Relaxed crystal structures

GaAlP2 (R3m), relaxed in r2SCAN+rVV10:
{"group": "R3m", "cell": {"a": 3.857, "c": 18.894}, "sites": [["Al", "3a", 0, 0, 0], ["Ga", "3a", 0, 0, 0.5003], ["P", "3a", 0, 0, 0.1252], ["P", "3a", 0, 0, 0.6252]]}
